Relaxed surfaces of Rh3Cu2Sb (P-3m1)

Miller indices refer to the conventional cell with roughly a = 4.3 Å, c = 5.3 Å. A slab's termination, or an adsorbate's site, needn't be the most stable one. Unless it was free, the lattice is the bulk crystal's, which may come from another functional.

A (11-20) slab (8 Cu, 12 Rh and 4 Sb atoms), relaxed in RPBE:
24
Lattice="5.3738 0 0 0 7.555 0 0 0 20.8829" pbc="T T F"
Sb 2.687 0 7.019
Cu 0.717 2.576 7.134
Cu 4.657 4.979 7.134
Rh 0 0 7.284
Rh 3.467 2.552 7.305
Rh 1.907 5.003 7.305
Rh 1.788 1.238 9.286
Rh 0 3.778 9.349
Rh 3.585 6.317 9.286
Cu 4.574 1.281 9.371
Cu 0.8 6.274 9.371
Sb 2.687 3.778 9.458
Sb 2.687 0 11.425
Rh 0 0 11.534
Cu 0.8 2.497 11.512
Cu 4.574 5.058 11.512
Rh 3.585 2.54 11.597
Rh 1.788 5.015 11.597
Rh 1.907 1.225 13.578
Rh 0 3.778 13.599
Rh 3.467 6.33 13.578
Cu 4.657 1.202 13.749
Cu 0.717 6.353 13.749
Sb 2.687 3.778 13.864

A (11-20) slab with S added as an adsorbate (8 Cu, 12 Rh, 1 S and 4 Sb atoms), relaxed in RPBE with the first 12 atoms held:
25
Lattice="5.3738 0 0 0 7.555 0 0 0 20.8829" pbc="T T F"
Sb 2.687 0 5.769
Cu 0.717 2.576 5.884
Cu 4.657 4.979 5.884
Rh 0 0 6.034
Rh 3.467 2.552 6.055
Rh 1.907 5.003 6.055
Rh 1.788 1.238 8.036
Rh 3.585 6.317 8.036
Cu 4.574 1.281 8.121
Rh 0 3.778 8.099
Cu 0.8 6.274 8.121
Sb 2.687 3.778 8.208
Cu 4.58 5.071 10.244
Sb 2.673 7.55 10.18
Rh 5.37 0.012 10.295
Cu 0.784 2.496 10.265
Rh 1.822 5.027 10.341
Rh 3.544 2.519 10.371
Rh 5.337 3.796 12.303
Rh 1.888 1.245 12.41
Rh 3.518 6.314 12.39
Cu 0.745 6.304 12.498
Cu 4.698 1.227 12.605
Sb 2.641 3.819 12.65
S 3.193 0.299 14.015

A (11-20) slab with S added as an adsorbate (8 Cu, 12 Rh, 1 S and 4 Sb atoms), relaxed in RPBE with the first 12 atoms held:
25
Lattice="5.3738 0 0 0 7.555 0 0 0 20.8829" pbc="T T F"
Sb 2.687 0 5.769
Cu 0.717 2.576 5.884
Cu 4.657 4.979 5.884
Rh 0 0 6.034
Rh 3.467 2.552 6.055
Rh 1.907 5.003 6.055
Rh 1.788 1.238 8.036
Rh 3.585 6.317 8.036
Cu 4.574 1.281 8.121
Rh 0 3.778 8.099
Cu 0.8 6.274 8.121
Sb 2.687 3.778 8.208
Sb 2.687 0 10.176
Cu 0.761 2.505 10.227
Cu 4.612 5.05 10.227
Rh 0 0 10.357
Rh 3.528 2.518 10.368
Rh 1.846 5.037 10.368
Rh 0 3.778 12.306
Rh 1.752 1.298 12.354
Rh 3.622 6.257 12.354
Cu 4.526 1.218 12.654
Sb 2.687 3.778 12.676
Cu 0.848 6.338 12.654
S 2.687 0 13.939
